Relaxed point defects in Ti3B4 (Immm)

Each is one defect in a periodic cell, named by the atoms that it adds and removes. Nearby atoms may have rearranged, and its site needn't be the most stable one. Unless it was free, the lattice is the bulk crystal's, which may come from another functional.

As in place of one Ti atom (AsB60Ti44), relaxed in r2SCAN:
105
Lattice="0 9.7685 0 7.583 -4.8842 6.8604 7.583 4.8842 -6.8604" pbc="T T T"
B 7.579 6.577 -5.146
B 7.593 9.77 -5.065
B 7.579 12.962 -5.146
Ti 6.153 4.886 -4.329
Ti 6.096 8.126 -4.331
Ti 9.102 8.138 -4.333
Ti 6.096 11.414 -4.331
Ti 9.102 11.402 -4.333
As 9.102 4.886 -3.713
Ti 4.57 3.262 -2.551
Ti 4.57 6.509 -2.551
Ti 4.563 9.77 -2.554
Ti 7.59 3.246 -2.503
Ti 10.615 3.246 -2.503
Ti 7.589 6.526 -2.503
Ti 10.615 6.526 -2.503
Ti 7.591 9.77 -2.54
Ti 10.613 9.77 -2.54
B 3.039 1.634 -1.827
B 6.073 1.626 -1.81
B 9.102 1.62 -1.797
B 12.131 1.626 -1.81
B 3.045 4.886 -1.825
B 6.078 4.886 -1.797
B 12.125 4.886 -1.798
B 3.039 8.137 -1.827
B 6.073 8.145 -1.81
B 12.131 8.146 -1.81
B 9.102 8.151 -1.797
B 9.102 4.886 -1.616
B 1.519 1.634 -0.907
B 4.551 1.631 -0.895
B 7.584 1.621 -0.875
B 10.62 1.621 -0.875
B 13.652 1.631 -0.896
B 1.519 4.886 -0.906
B 4.557 4.886 -0.89
B 13.647 4.886 -0.89
B 1.519 8.137 -0.907
B 4.551 8.14 -0.896
B 13.653 8.14 -0.896
B 7.584 8.151 -0.875
B 10.62 8.151 -0.875
B 7.567 4.886 -0.839
B 10.637 4.886 -0.839
Ti 9.102 0.001 0.002
Ti 9.102 3.237 0.03
Ti 3.036 3.275 -0.032
Ti 6.071 3.256 0.001
Ti 12.132 3.256 0.001
Ti 3.036 6.496 -0.032
Ti 6.071 6.515 0.001
Ti 9.102 6.535 0.03
Ti 12.132 6.515 0.001
Ti 3.025 9.77 -0.026
Ti 6.062 9.77 -0.005
Ti 12.143 9.77 -0.005
B 1.519 1.655 0.838
B 1.519 8.116 0.838
B 4.55 1.627 0.864
B 7.577 1.621 0.89
B 10.627 1.621 0.89
B 13.653 1.627 0.864
B 1.519 4.886 0.861
B 4.551 4.886 0.881
B 7.576 4.886 0.911
B 10.628 4.886 0.911
B 13.653 4.886 0.881
B 4.55 8.144 0.864
B 13.653 8.144 0.864
B 7.577 8.151 0.89
B 10.627 8.151 0.89
B 3.042 1.693 1.714
B 3.042 8.078 1.714
B 6.049 1.616 1.812
B 9.102 1.623 1.81
B 12.155 1.616 1.812
B 3.028 4.886 1.795
B 6.059 4.886 1.82
B 9.102 4.886 1.823
B 12.145 4.886 1.82
B 9.102 8.148 1.81
B 6.049 8.155 1.812
B 12.155 8.155 1.812
Ti 4.469 0.001 2.532
Ti 7.584 0.001 2.541
Ti 10.62 0.001 2.541
Ti 4.525 3.242 2.53
Ti 7.576 3.251 2.544
Ti 10.628 3.251 2.543
Ti 4.525 6.529 2.529
Ti 7.576 6.52 2.543
Ti 10.628 6.52 2.543
Ti 6.051 -1.623 4.309
Ti 9.102 -1.621 4.299
Ti 6.051 1.625 4.309
Ti 9.102 1.624 4.299
Ti 6.058 4.886 4.306
Ti 9.102 4.886 4.309
B 7.582 -3.25 5.034
B 7.576 0.001 5.035
B 7.582 3.253 5.034
Ti 7.585 -1.609 6.828
Ti 7.585 1.612 6.828
Ti 7.596 4.886 6.834

As in place of one B atom (AsB59Ti45), relaxed in r2SCAN:
105
Lattice="0 9.7685 0 7.583 -4.8842 6.8604 7.583 4.8842 -6.8604" pbc="T T T"
B 7.583 6.521 -5.06
B 7.588 9.77 -5.052
B 7.583 13.019 -5.06
Ti 9.102 4.886 -4.42
Ti 6.066 4.886 -4.322
Ti 6.062 8.147 -4.322
Ti 9.102 8.144 -4.322
Ti 6.062 11.392 -4.321
Ti 9.102 11.395 -4.322
Ti 7.495 3.18 -2.561
Ti 10.71 3.18 -2.561
Ti 7.494 6.591 -2.56
Ti 10.71 6.592 -2.561
Ti 4.542 3.253 -2.539
Ti 4.542 6.518 -2.539
Ti 4.538 9.77 -2.538
Ti 7.585 9.77 -2.541
Ti 10.619 9.77 -2.541
As 9.102 4.886 -1.977
B 3.032 1.63 -1.81
B 6.053 1.61 -1.797
B 9.102 1.62 -1.806
B 12.151 1.61 -1.797
B 3.027 4.885 -1.808
B 6.034 4.886 -1.806
B 12.17 4.886 -1.807
B 3.032 8.141 -1.81
B 6.053 8.161 -1.797
B 9.102 8.151 -1.806
B 12.151 8.162 -1.798
B 1.519 1.634 -0.889
B 4.543 1.625 -0.881
B 7.581 1.616 -0.876
B 10.623 1.615 -0.876
B 13.661 1.624 -0.88
B 1.519 4.886 -0.883
B 4.532 4.886 -0.882
B 13.671 4.886 -0.882
B 1.519 8.138 -0.889
B 4.543 8.146 -0.881
B 13.661 8.147 -0.88
B 7.581 8.155 -0.876
B 10.623 8.155 -0.876
B 7.446 4.885 -0.809
B 10.758 4.885 -0.809
Ti 6.062 0.001 0.006
Ti 9.102 0.001 0.005
Ti 12.142 0.001 0.006
Ti 6.05 3.243 0.01
Ti 9.102 3.225 0.037
Ti 12.154 3.243 0.01
Ti 0.004 3.26 -0.001
Ti 3.034 3.26 -0.002
Ti 0.004 6.511 -0.001
Ti 3.034 6.511 -0.002
Ti 6.05 6.528 0.01
Ti 9.102 6.546 0.037
Ti 12.154 6.528 0.01
Ti 0.004 9.77 -0.004
Ti 3.034 9.77 -0.004
B 1.519 1.646 0.87
B 4.551 1.63 0.882
B 7.583 1.623 0.888
B 10.621 1.623 0.888
B 13.653 1.63 0.883
B 1.519 4.885 0.881
B 4.547 4.886 0.886
B 7.577 4.886 0.905
B 10.627 4.886 0.906
B 13.657 4.886 0.886
B 1.519 8.125 0.87
B 4.551 8.141 0.883
B 7.583 8.148 0.888
B 10.621 8.148 0.888
B 13.653 8.141 0.883
B 3.038 1.637 1.801
B 6.068 1.626 1.811
B 9.102 1.624 1.816
B 12.136 1.626 1.812
B 3.033 4.886 1.808
B 6.064 4.886 1.824
B 9.102 4.886 1.815
B 12.14 4.886 1.824
B 3.038 8.134 1.801
B 6.068 8.145 1.811
B 9.102 8.147 1.816
B 12.136 8.145 1.811
Ti 4.555 0.001 2.538
Ti 7.58 0.001 2.544
Ti 10.624 0.001 2.544
Ti 4.559 3.263 2.538
Ti 7.584 3.254 2.546
Ti 10.62 3.254 2.546
Ti 4.559 6.508 2.539
Ti 7.584 6.517 2.546
Ti 10.62 6.518 2.546
Ti 6.079 -1.632 4.321
Ti 9.102 -1.625 4.319
Ti 6.079 1.634 4.321
Ti 9.102 1.628 4.319
Ti 6.083 4.886 4.322
Ti 9.102 4.886 4.321
B 7.589 -3.255 5.051
B 7.593 0.001 5.052
B 7.589 3.257 5.051
